Relaxed structures from a DFT study of interstitial H in amorphous In-Ga-Zn oxide (In:Ga:Zn = 1:3:2)

They can include metastable forms and reference structures, such as a clean host or a free molecule. Learned potentials proposed many of the starting structures, and made any amorphous part.

A periodic cell (Ga36HIn12O96Zn24, charge +1), relaxed in HSE06:
169
Lattice="12.7676 0 0 0 12.7676 0 0 0 12.7676" pbc="T T T"
In 2.996 2.324 -0.001
Ga 2.469 5.842 0.027
O 8.791 6.308 0.158
O 11.331 0.32 0.313
O 3.572 4.372 0.369
Ga 8.786 4.386 0.41
Ga 7.197 7.326 0.436
In 12.405 4.316 0.556
O 5.738 6.188 0.624
O 7.243 9.249 0.74
O 4.307 8.969 0.765
O 0.504 8.406 0.947
Ga 8.87 10.02 1.044
Ga 2.391 9.103 1.107
Zn 9.577 12.697 1.106
O 6.422 1.037 1.226
Ga 12.572 1.341 1.196
O 10.092 8.649 1.196
Ga 11.784 9.438 1.162
O 11.606 6.27 1.288
O 7.007 3.895 1.392
O 2.54 7.2 1.456
Zn 2.45 12.229 1.613
O 1.254 5.117 1.683
Ga 5.49 12.324 1.659
O 9.073 1.607 1.924
Zn 4.407 6.994 1.927
Zn 5.682 9.527 1.941
Ga 0.594 6.866 2.044
O 2.612 2.523 2.102
O 11.965 2.868 2.073
Ga 7.336 2.263 2.156
O 9.49 4.495 2.242
In 9.663 6.673 2.241
O 0.791 0.313 2.329
O 7.561 7.024 2.398
O 2.207 10.441 2.373
O 9.135 11.228 2.405
Ga 2.737 4.279 2.524
Zn 6.354 5.242 2.63
O 4.044 12.741 2.686
H 9.485 1.561 2.815
O 11.874 10.184 2.822
O 6.101 11.108 2.867
O 4.288 5.251 3.027
Ga 10.732 3.561 3.215
O 5.274 8.199 3.319
Zn 1.972 1.541 3.643
In 0.754 11.282 3.658
O 0.308 7.535 3.774
Zn 7.646 11.014 3.948
Zn 10.37 11.253 3.948
O 7.095 2.362 3.978
Zn 11.419 8.515 3.985
Ga 6.901 7.602 4.133
O 1.921 4.668 4.207
O 10.043 7.157 4.178
O 10.115 2.111 4.281
Ga 4.059 12.037 4.4
O 6.714 5.762 4.522
O 11.505 4.527 4.586
O 7.841 9.112 4.591
Zn 3.473 5.791 4.724
O 2.237 12.546 4.674
O 2.978 7.644 4.806
O 11.947 12.182 4.76
Zn 5.421 1.852 4.853
Ga 4.402 8.751 4.886
O 8.818 12.103 4.949
Ga 0.472 4.012 5.034
O 0.629 2.159 5.094
O 3.564 2.351 5.053
Ga 8.52 2.446 5.145
Ga 1.292 8.15 5.215
O 3.793 10.399 5.234
O 10.77 9.772 5.285
O 5.461 12.757 5.387
Zn 10.15 5.705 5.502
O 1.024 9.998 5.49
In 11.584 1.224 5.63
O 8.648 4.177 5.931
O 5.729 7.96 5.852
Ga 6.876 4.811 6.048
In 9.178 8.796 6.121
Zn 2.352 1.12 6.336
O 5.771 3.312 6.387
Ga 3.842 3.443 6.541
O 3.449 5.245 6.619
In 11.947 10.946 6.594
Ga 2.364 10.963 6.562
Ga 8.783 12.298 6.747
O 8.438 1.613 6.775
O 0.546 4.585 6.817
O 9.714 6.999 6.902
O 1.028 7.408 6.877
O 3.391 12.397 7.083
O 10.61 12.593 7.165
O 11.345 2.353 7.349
Ga 1.837 5.829 7.348
O 0.834 12.121 7.347
Ga 5.237 12.32 7.271
O 8.898 10.336 7.536
O 6.5 5.736 7.597
Ga 5.826 7.464 7.573
O 7.179 12.185 7.64
Zn 6.737 2 7.716
O 2.845 2.503 7.744
Zn 9.394 3.209 7.788
O 5.301 10.508 7.923
Ga 12.188 3.826 8.014
O 11.789 9.538 8.065
O 2.408 9.86 8.1
O 10.566 4.707 8.354
O 7.097 8.488 8.443
Zn 0.759 8.762 8.357
Ga 7.141 10.422 8.362
O 5.347 1.031 8.49
O 4.342 7.664 8.619
Zn 10.942 0.89 8.822
Ga 4.051 9.502 8.842
O 7.581 3.322 8.938
In 10.109 6.708 8.883
Zn 10.242 10.038 9.074
Ga 1.228 12.212 9.135
O 1.882 5.771 9.154
Ga 6.896 5.019 9.295
In 3.735 1.717 9.492
O 9.947 2.325 9.811
O 12.634 3.68 9.78
Zn 3.763 6.094 9.762
O 8.239 6.138 9.813
O 2.87 12.57 9.849
O 12.714 0.77 9.928
O 9.563 8.457 9.977
O 10.19 11.913 9.968
Ga 7.799 7.948 10.075
O 5.351 5.003 10.248
O 0.738 8.129 10.225
O 7.444 10.637 10.214
O 0.435 11.005 10.237
Zn 10.803 4.07 10.407
Ga 0.593 6.298 10.388
Ga 8.267 2.465 10.497
O 11.453 6.233 10.457
O 4.463 9.855 10.622
Ga 0.664 2.327 10.687
O 2.43 2.63 10.74
Ga 8.558 11.936 10.839
O 7.709 0.792 10.979
O 6.589 8.012 11.443
Ga 0.628 9.53 11.355
In 11.755 12.048 11.366
O 3.274 6.809 11.472
In 3.451 11.476 11.537
O 4.914 2.307 11.664
O 7.756 3.696 11.749
Zn 4.503 8.175 11.749
Zn 6.315 10.115 11.735
Zn 6.095 0.871 12.04
O 0.865 5.444 11.957
Zn 10.676 6.475 12.218
In 5.575 4.305 12.257
O 10.51 4.272 12.313
O 2.123 10.032 12.271
O 11.876 10.156 12.258
O 8.966 11.401 12.546
O 0.494 2.422 12.564
O 5.412 11.748 12.586
O 2.785 0.254 12.723

A periodic cell (Ga36HIn12O96Zn24, charge +1), relaxed in r2SCAN:
169
Lattice="12.7676 0 0 0 12.7676 0 0 0 12.7676" pbc="T T T"
O 2.835 0.278 0.001
Ga 2.473 5.885 0.042
O 8.775 6.307 0.21
O 11.364 0.353 0.304
O 3.579 4.406 0.383
Ga 7.226 7.369 0.417
Ga 8.844 4.063 0.506
In 12.389 4.357 0.621
O 5.692 6.321 0.61
O 7.294 9.341 0.649
Zn 9.5 0.4 0.821
O 4.338 9.079 0.803
Ga 8.896 10.182 0.929
O 0.479 8.464 0.961
Ga 2.392 9.154 1.108
Ga 11.758 9.491 1.144
O 6.172 1.158 1.154
Ga 12.574 1.382 1.217
O 8.919 2.141 1.238
O 11.569 6.324 1.311
O 10.037 8.797 1.268
O 6.83 3.979 1.401
O 2.535 7.262 1.448
O 1.246 5.171 1.738
Zn 2.498 12.258 1.668
Ga 5.505 12.335 1.666
Zn 4.401 7.094 1.949
Zn 5.797 9.62 1.935
Ga 7.26 2.301 2.011
Ga 0.547 6.92 2.048
O 2.651 2.546 2.127
O 11.922 2.88 2.108
In 9.602 6.681 2.237
O 0.814 0.356 2.33
O 9.422 4.53 2.323
O 9.139 11.555 2.298
O 7.51 7.176 2.421
O 2.154 10.465 2.383
Ga 2.744 4.317 2.532
H 8.168 11.611 2.542
Zn 6.331 5.351 2.628
O 6.59 11.232 2.673
O 11.777 10.28 2.802
O 4.111 12.555 2.814
O 4.262 5.336 3.041
Ga 10.58 3.441 3.244
O 5.249 8.352 3.316
In 0.689 11.321 3.632
Zn 1.971 1.591 3.66
O 7.114 1.986 3.829
O 0.187 7.578 3.783
Zn 11.316 8.6 3.945
Zn 10.276 11.341 3.925
O 10.139 1.914 4.237
O 9.906 7.265 4.204
Ga 6.844 7.697 4.169
O 1.939 4.607 4.253
O 6.691 5.834 4.505
O 11.435 4.456 4.577
Zn 6.984 11.17 4.609
Ga 3.919 12.1 4.62
O 2.872 7.617 4.698
O 2.11 12.591 4.661
Zn 5.451 1.782 4.768
Zn 3.47 5.784 4.763
O 7.644 9.292 4.769
O 11.879 12.204 4.766
Ga 8.503 1.409 4.869
Ga 4.283 8.725 4.87
O 3.624 2.213 5.034
Ga 0.416 4.042 5.029
O 8.649 12.259 4.999
O 0.675 2.181 5.173
Ga 1.212 8.143 5.215
O 10.645 9.882 5.242
O 3.694 10.361 5.258
O 5.648 12.529 5.341
Zn 10.059 5.707 5.437
O 0.959 10.004 5.517
In 11.616 1.268 5.649
O 5.591 7.907 5.843
O 8.708 4.331 5.917
Ga 6.945 4.792 5.979
In 9.153 8.763 6.111
O 5.798 3.285 6.261
Zn 2.184 1.125 6.411
Ga 3.866 3.382 6.493
O 3.447 5.196 6.627
Ga 2.331 10.932 6.605
In 11.947 10.956 6.576
O 8.431 1.57 6.716
O 0.48 4.622 6.825
O 3.477 12.405 6.806
O 9.845 7.034 6.904
O 1.066 7.411 6.898
Ga 8.833 12.242 6.912
O 10.638 12.605 7.194
O 0.897 12.194 7.348
Ga 5.261 12.315 7.337
O 11.295 2.377 7.374
Zn 9.351 3.316 7.445
Ga 1.836 5.797 7.368
O 8.907 10.342 7.539
Zn 6.76 2.058 7.638
O 6.465 5.683 7.563
Ga 5.78 7.399 7.557
O 2.843 2.493 7.731
O 7.18 12.151 7.706
Ga 12.134 3.863 8.044
O 5.274 10.505 7.95
O 11.803 9.554 8.051
O 2.393 9.885 8.15
O 5.335 1.102 8.39
O 10.477 4.641 8.446
O 7.093 8.447 8.382
Zn 0.754 8.742 8.369
Ga 7.123 10.361 8.374
O 4.314 7.643 8.624
Zn 10.897 0.964 8.849
O 7.647 3.31 8.888
In 10.113 6.686 8.895
Ga 4.036 9.471 8.878
Zn 10.269 10.019 9.095
O 1.881 5.767 9.178
Ga 1.233 12.282 9.171
Ga 6.908 4.993 9.265
In 3.791 1.815 9.54
O 12.614 3.738 9.805
Zn 3.761 6.085 9.789
O 8.225 6.137 9.801
O 2.93 12.603 9.795
O 12.717 0.814 9.926
O 10.165 11.901 9.909
O 9.547 8.463 9.969
O 10.008 2.187 10.092
Ga 7.783 7.94 10.055
O 5.356 5.001 10.233
O 0.732 8.134 10.229
O 7.45 10.591 10.212
O 0.433 11.038 10.225
Zn 10.744 4.006 10.436
Ga 0.571 6.29 10.409
Ga 8.255 2.463 10.485
O 11.44 6.242 10.48
O 4.455 9.847 10.643
Ga 0.635 2.38 10.713
O 2.397 2.687 10.738
Ga 8.515 11.973 10.754
O 7.589 0.783 10.851
Ga 0.61 9.55 11.345
In 11.716 12.081 11.34
O 6.575 8.014 11.418
O 4.877 2.326 11.53
O 3.27 6.849 11.477
In 3.451 11.499 11.536
O 7.735 3.706 11.739
Zn 6.289 10.123 11.722
Zn 4.539 8.162 11.827
Zn 6.025 0.873 11.977
O 0.864 5.466 11.994
Zn 10.569 6.404 12.197
O 11.827 10.168 12.216
O 10.518 4.276 12.346
In 5.609 4.356 12.275
O 2.102 10.064 12.267
O 8.993 11.595 12.499
O 0.524 2.469 12.602
O 5.419 11.751 12.579
In 2.985 2.365 12.763

A periodic cell (Ga36HIn12O96Zn24, charge +1), relaxed in HSE06:
169
Lattice="12.7676 0 0 0 12.7676 0 0 0 12.7676" pbc="T T T"
O 2.851 0.279 0.002
Ga 2.466 5.885 0.036
O 8.783 6.327 0.211
O 11.376 0.362 0.29
O 3.575 4.405 0.364
Ga 7.231 7.368 0.417
Ga 8.861 4.034 0.508
In 12.392 4.362 0.616
O 5.701 6.317 0.612
O 7.303 9.336 0.651
Zn 9.517 0.393 0.83
O 4.336 9.068 0.819
Ga 8.898 10.179 0.931
O 0.475 8.469 0.966
Ga 2.389 9.156 1.114
O 6.187 1.14 1.166
Ga 12.579 1.392 1.208
O 8.912 2.134 1.238
Ga 11.765 9.502 1.154
O 11.571 6.32 1.31
O 10.048 8.812 1.276
O 6.817 3.968 1.404
O 2.525 7.264 1.439
O 1.246 5.177 1.72
Zn 2.493 12.273 1.675
Ga 5.509 12.325 1.668
Zn 4.393 7.097 1.942
Zn 5.812 9.6 1.941
Ga 7.257 2.301 2.014
Ga 0.543 6.922 2.043
O 2.656 2.548 2.111
O 11.914 2.886 2.091
In 9.599 6.671 2.229
O 0.807 0.367 2.329
O 9.428 4.523 2.312
O 9.136 11.549 2.3
O 7.513 7.173 2.424
O 2.131 10.475 2.372
Ga 2.739 4.317 2.513
H 8.17 11.605 2.539
Zn 6.325 5.353 2.624
O 6.593 11.223 2.67
O 11.786 10.29 2.809
O 4.117 12.535 2.811
O 4.246 5.337 3.028
Ga 10.587 3.444 3.241
O 5.252 8.345 3.327
In 0.69 11.332 3.633
Zn 1.972 1.604 3.66
O 7.117 1.984 3.831
O 0.198 7.587 3.778
Zn 11.316 8.596 3.943
Zn 10.287 11.338 3.926
O 10.138 1.924 4.245
O 1.919 4.594 4.229
O 9.915 7.255 4.182
Ga 6.846 7.69 4.171
O 6.685 5.835 4.509
O 11.434 4.452 4.575
Zn 6.993 11.169 4.601
Ga 3.915 12.084 4.614
Zn 3.433 5.779 4.746
O 2.872 7.621 4.714
O 2.115 12.592 4.65
Zn 5.451 1.775 4.777
O 7.649 9.275 4.785
O 11.885 12.211 4.775
Ga 8.504 1.41 4.869
Ga 4.287 8.717 4.877
O 3.621 2.215 5.04
Ga 0.41 4.038 5.031
O 8.652 12.263 4.998
O 0.662 2.181 5.173
Ga 1.212 8.151 5.215
O 10.653 9.882 5.246
O 3.693 10.353 5.255
O 5.637 12.525 5.336
Zn 10.052 5.718 5.438
O 0.962 10.01 5.517
In 11.611 1.272 5.644
O 8.695 4.353 5.939
O 5.593 7.913 5.854
Ga 6.934 4.801 5.985
In 9.163 8.777 6.115
O 5.79 3.29 6.265
Zn 2.2 1.119 6.403
Ga 3.862 3.38 6.496
O 3.416 5.182 6.613
Ga 2.332 10.924 6.609
In 11.953 10.968 6.571
O 8.422 1.57 6.71
O 0.475 4.617 6.824
O 3.478 12.391 6.798
O 9.854 7.059 6.906
O 1.057 7.411 6.891
Ga 8.834 12.243 6.906
O 10.634 12.605 7.191
Ga 5.259 12.307 7.332
O 11.293 2.374 7.364
Zn 9.347 3.316 7.446
Ga 1.82 5.798 7.366
O 0.905 12.184 7.357
O 8.904 10.344 7.538
Zn 6.751 2.062 7.642
O 6.446 5.687 7.568
Ga 5.782 7.41 7.563
O 2.864 2.477 7.736
O 7.178 12.141 7.683
Ga 12.129 3.856 8.038
O 5.277 10.51 7.965
O 11.817 9.592 8.052
O 2.403 9.878 8.148
O 5.333 1.087 8.391
O 10.483 4.645 8.435
O 7.085 8.457 8.393
Zn 0.753 8.747 8.368
Ga 7.126 10.367 8.379
O 4.323 7.652 8.634
Zn 10.906 0.966 8.85
O 7.627 3.313 8.897
In 10.097 6.675 8.888
Ga 4.041 9.476 8.886
Zn 10.268 10.017 9.087
O 1.867 5.782 9.174
Ga 1.234 12.275 9.176
Ga 6.893 4.995 9.265
In 3.79 1.789 9.538
O 12.614 3.712 9.792
Zn 3.756 6.093 9.794
O 8.214 6.138 9.786
O 2.929 12.59 9.806
O 12.721 0.806 9.931
O 9.543 8.453 9.948
O 10.172 11.902 9.927
O 9.992 2.203 10.067
Ga 7.782 7.936 10.053
O 0.713 8.144 10.235
O 7.458 10.609 10.211
O 0.444 11.046 10.247
O 5.359 5.007 10.25
Zn 10.755 4.004 10.432
Ga 0.563 6.304 10.409
Ga 8.248 2.469 10.485
O 11.434 6.24 10.465
Ga 0.639 2.372 10.713
O 2.402 2.649 10.737
O 4.453 9.854 10.651
Ga 8.524 11.98 10.766
O 7.599 0.788 10.862
In 11.723 12.078 11.342
O 6.584 8.024 11.421
Ga 0.616 9.554 11.356
O 4.88 2.326 11.535
O 3.269 6.851 11.48
In 3.451 11.498 11.546
Zn 6.294 10.127 11.717
O 7.741 3.701 11.751
Zn 4.534 8.168 11.834
Zn 6.032 0.876 11.991
O 0.856 5.475 11.988
Zn 10.575 6.399 12.198
O 11.845 10.182 12.23
O 10.525 4.276 12.345
In 5.61 4.358 12.281
O 2.115 10.056 12.267
O 8.992 11.592 12.506
O 0.521 2.477 12.595
O 5.413 11.747 12.585
In 2.999 2.362 12.754

A periodic cell (Ga36HIn12O96Zn24, charge -1), relaxed in r2SCAN:
169
Lattice="12.7676 0 0 0 12.7676 0 0 0 12.7676" pbc="T T T"
Ga 2.492 5.833 0.026
In 3.147 2.241 0.09
O 8.805 6.448 0.163
O 11.295 0.293 0.41
O 3.598 4.366 0.351
Ga 8.978 3.929 0.517
Ga 7.21 7.406 0.462
In 12.411 4.335 0.615
O 5.737 6.254 0.64
O 4.295 9.012 0.746
O 7.193 9.401 0.8
H 4.681 1.412 0.948
Zn 9.354 0.276 1.01
O 0.467 8.468 0.969
Ga 2.37 9.122 1.085
Ga 11.741 9.505 1.133
Ga 8.824 10.203 1.101
O 6.948 0.626 1.163
Ga 12.534 1.363 1.255
O 11.587 6.317 1.285
O 10.028 8.826 1.341
O 9.076 2.175 1.366
O 6.635 3.778 1.441
O 2.525 7.236 1.436
Zn 2.385 12.238 1.575
Ga 5.332 12.602 1.616
O 1.242 5.171 1.711
Zn 4.402 7.055 1.913
Zn 5.584 9.705 1.946
Ga 7.328 2.201 2.015
Ga 0.551 6.912 2.031
O 2.46 2.579 2.137
O 11.922 2.89 2.14
In 9.628 6.702 2.193
O 9.407 4.555 2.297
O 0.777 0.341 2.403
O 7.53 7.097 2.402
O 2.239 10.459 2.371
O 9.014 11.471 2.46
Ga 2.677 4.31 2.58
Zn 6.3 5.256 2.603
O 3.889 0.111 2.754
O 11.868 10.272 2.796
O 4.215 5.313 3.033
O 5.842 11.287 2.966
Ga 10.543 3.418 3.234
O 5.237 8.295 3.302
Zn 2.05 1.498 3.68
In 0.765 11.306 3.669
O 7.088 2.019 3.845
O 0.245 7.583 3.77
Zn 10.386 11.345 3.825
Zn 11.359 8.593 3.934
Zn 7.53 11.101 3.89
Ga 6.866 7.665 4.095
O 9.982 7.231 4.17
O 10.12 1.915 4.27
O 1.868 4.722 4.262
Ga 4.157 11.975 4.349
O 6.631 5.813 4.481
O 11.417 4.424 4.582
O 7.774 9.231 4.556
Zn 3.469 5.811 4.748
Zn 5.405 1.863 4.83
O 2.943 7.662 4.801
O 11.91 12.199 4.762
O 2.253 12.465 4.77
Ga 8.468 1.406 4.882
Ga 4.376 8.756 4.902
Ga 0.405 4.007 5.024
O 8.639 12.284 5.016
O 3.564 2.376 5.064
O 0.699 2.155 5.178
Ga 1.249 8.156 5.214
O 10.665 9.887 5.211
O 3.803 10.407 5.274
Zn 10.078 5.712 5.426
O 5.481 12.763 5.423
O 0.975 10.004 5.488
In 11.629 1.25 5.657
O 8.708 4.37 5.928
O 5.736 7.991 5.854
Ga 6.947 4.826 5.979
In 9.148 8.786 6.056
O 5.799 3.341 6.303
Zn 2.352 1.192 6.391
Ga 2.34 11.071 6.498
Ga 3.887 3.478 6.556
O 3.457 5.282 6.633
In 11.928 10.952 6.577
O 8.426 1.615 6.724
O 0.493 4.602 6.821
O 9.787 7.049 6.888
O 1.008 7.406 6.878
Ga 8.786 12.222 6.9
O 3.369 12.462 7.143
O 10.594 12.592 7.197
Ga 1.816 5.817 7.347
O 0.79 12.186 7.337
Ga 5.215 12.373 7.303
O 11.306 2.364 7.378
Zn 9.375 3.321 7.429
O 8.869 10.324 7.524
O 6.478 5.728 7.566
Ga 5.804 7.451 7.573
Zn 6.778 2.065 7.667
O 2.876 2.595 7.794
O 7.175 12.194 7.755
O 5.273 10.538 7.92
O 11.768 9.522 8.033
O 2.373 9.91 8.044
Ga 12.167 3.836 8.05
Zn 0.762 8.784 8.327
O 5.348 1.14 8.403
O 10.513 4.655 8.422
Ga 7.094 10.406 8.406
O 7.065 8.486 8.467
O 4.297 7.682 8.591
Ga 4.001 9.529 8.814
Zn 10.905 0.937 8.856
O 7.661 3.341 8.92
In 10.107 6.704 8.875
Zn 10.263 10.041 9.093
Ga 1.229 12.288 9.127
O 1.892 5.778 9.158
Ga 6.92 5.024 9.26
In 3.813 1.826 9.569
O 12.669 3.709 9.802
Zn 3.774 6.104 9.761
O 8.23 6.168 9.818
O 2.889 12.644 9.819
O 12.718 0.818 9.937
O 9.562 8.476 9.975
O 10.193 11.892 9.954
O 10.027 2.21 10.067
Ga 7.794 7.976 10.114
O 5.383 5.048 10.243
O 0.73 8.14 10.185
O 0.431 11.052 10.215
O 7.435 10.608 10.258
Zn 10.797 4.005 10.414
O 11.453 6.239 10.448
Ga 0.587 6.298 10.391
Ga 8.278 2.461 10.493
O 4.415 9.878 10.596
Ga 0.684 2.355 10.759
Ga 8.556 11.942 10.828
O 7.657 0.771 10.87
O 2.449 2.654 10.86
Ga 0.586 9.551 11.305
O 5.025 2.312 11.428
In 11.749 12.121 11.4
O 3.283 6.827 11.467
O 6.579 8.089 11.48
In 3.363 11.511 11.512
Zn 4.499 8.208 11.734
O 7.799 3.663 11.819
Zn 6.255 10.184 11.787
O 0.87 5.474 11.975
Zn 6.125 0.877 12.051
Zn 10.566 6.42 12.157
O 2.087 10.006 12.236
O 11.825 10.162 12.201
In 5.622 4.322 12.277
O 10.554 4.299 12.32
O 2.43 0.228 12.644
O 0.377 2.451 12.596
O 9.005 11.513 12.558
O 5.27 11.797 12.573

A periodic cell (Ga36HIn12O96Zn24, charge -1), relaxed in HSE06:
169
Lattice="12.7676 0 0 0 12.7676 0 0 0 12.7676" pbc="T T T"
Ga 2.487 5.832 0.02
In 3.178 2.226 0.102
O 8.826 6.505 0.156
O 3.59 4.365 0.341
O 11.288 0.299 0.388
Ga 9.021 3.875 0.512
Ga 7.216 7.404 0.45
In 12.421 4.337 0.614
O 5.743 6.258 0.631
O 4.292 9.003 0.762
O 7.218 9.379 0.786
H 4.682 1.453 0.914
Zn 9.353 0.26 1.017
O 0.468 8.472 0.975
Ga 2.369 9.128 1.094
Ga 11.756 9.516 1.148
Ga 8.837 10.192 1.098
O 6.925 0.641 1.163
Ga 12.52 1.367 1.236
O 11.59 6.311 1.285
O 9.055 2.156 1.377
O 2.516 7.237 1.428
O 10.051 8.837 1.367
O 6.579 3.763 1.451
Zn 2.396 12.27 1.594
Ga 5.395 12.505 1.625
O 1.242 5.176 1.702
Zn 4.392 7.049 1.907
Zn 5.62 9.647 1.945
Ga 7.303 2.208 2.017
Ga 0.549 6.914 2.028
O 2.453 2.584 2.14
O 11.902 2.891 2.121
In 9.622 6.694 2.179
O 9.409 4.545 2.273
O 0.756 0.346 2.388
O 7.526 7.082 2.405
O 2.214 10.472 2.364
O 9.04 11.458 2.456
Ga 2.673 4.314 2.571
Zn 6.297 5.261 2.6
O 3.954 0.063 2.72
O 11.888 10.281 2.808
O 5.922 11.23 2.934
O 4.2 5.318 3.031
Ga 10.545 3.425 3.233
O 5.24 8.274 3.315
Zn 1.968 1.54 3.68
In 0.771 11.321 3.67
O 7.086 2.021 3.847
O 0.254 7.595 3.767
Zn 10.412 11.34 3.823
Zn 11.355 8.587 3.928
Zn 7.571 11.066 3.897
O 9.992 7.216 4.144
Ga 6.868 7.651 4.102
O 1.847 4.725 4.247
O 10.111 1.933 4.278
Ga 4.101 12.018 4.375
O 6.631 5.809 4.491
O 11.408 4.433 4.574
O 7.792 9.196 4.583
Zn 3.434 5.822 4.741
O 2.244 12.527 4.726
Zn 5.397 1.878 4.831
O 2.943 7.679 4.814
O 11.922 12.213 4.774
Ga 8.461 1.406 4.88
Ga 4.378 8.77 4.898
Ga 0.39 4.027 5.026
O 8.645 12.291 5.013
O 3.555 2.387 5.083
O 0.659 2.179 5.168
Ga 1.25 8.17 5.211
O 10.679 9.887 5.216
O 3.778 10.417 5.251
O 5.46 0.006 5.412
Zn 10.07 5.724 5.427
O 0.986 10.02 5.49
In 11.61 1.262 5.65
O 5.723 8.002 5.86
O 8.698 4.392 5.956
Ga 6.939 4.83 5.991
In 9.171 8.797 6.071
O 5.79 3.35 6.312
Zn 2.385 1.184 6.387
Ga 2.339 11.029 6.541
Ga 3.879 3.483 6.569
O 3.427 5.276 6.627
In 11.934 10.97 6.574
O 8.415 1.617 6.718
O 0.481 4.608 6.823
O 9.817 7.071 6.894
O 1.001 7.413 6.869
Ga 8.79 12.224 6.891
O 3.374 12.433 7.11
O 10.592 12.598 7.195
Ga 1.799 5.826 7.348
Ga 5.219 12.363 7.291
O 11.305 2.363 7.372
Zn 9.369 3.319 7.438
O 0.808 12.159 7.356
O 8.872 10.33 7.519
O 6.462 5.733 7.572
Ga 5.807 7.462 7.572
Zn 6.766 2.07 7.672
O 7.172 12.181 7.725
O 2.895 2.579 7.807
O 5.276 10.536 7.928
Ga 12.163 3.829 8.048
O 11.779 9.561 8.031
O 2.388 9.879 8.061
Zn 0.751 8.781 8.334
O 5.339 1.122 8.389
O 10.519 4.654 8.419
Ga 7.099 10.409 8.401
O 7.069 8.492 8.462
O 4.317 7.686 8.607
Ga 4.017 9.525 8.832
Zn 10.909 0.942 8.861
O 7.636 3.343 8.935
In 10.095 6.688 8.875
Zn 10.26 10.039 9.089
Ga 1.227 12.288 9.146
O 1.877 5.796 9.155
Ga 6.904 5.028 9.262
In 3.823 1.807 9.575
O 12.674 3.68 9.79
Zn 3.77 6.112 9.767
O 8.221 6.169 9.801
O 2.896 12.626 9.817
O 12.72 0.811 9.946
O 10.002 2.224 10.043
O 9.559 8.463 9.953
O 10.194 11.893 9.97
Ga 7.793 7.973 10.105
O 0.705 8.149 10.197
O 7.444 10.621 10.245
O 0.437 11.059 10.241
O 5.388 5.065 10.264
Zn 10.811 3.994 10.41
O 11.451 6.234 10.435
Ga 0.581 6.31 10.396
Ga 8.261 2.463 10.499
O 4.417 9.885 10.609
Ga 0.694 2.347 10.765
Ga 8.556 11.949 10.836
O 7.659 0.773 10.887
O 2.458 2.608 10.88
Ga 0.593 9.556 11.321
O 5.056 2.336 11.372
In 11.747 12.113 11.401
O 3.273 6.831 11.468
O 6.581 8.095 11.468
In 3.36 11.511 11.523
Zn 4.493 8.206 11.748
O 7.815 3.653 11.845
Zn 6.259 10.181 11.764
O 0.864 5.479 11.972
Zn 6.106 0.893 12.061
Zn 10.583 6.419 12.16
O 2.102 9.993 12.235
O 11.84 10.173 12.22
In 5.614 4.319 12.283
O 10.57 4.296 12.318
O 2.436 0.219 12.643
O 0.35 2.457 12.586
O 8.993 11.504 12.561
O 5.274 11.788 12.574
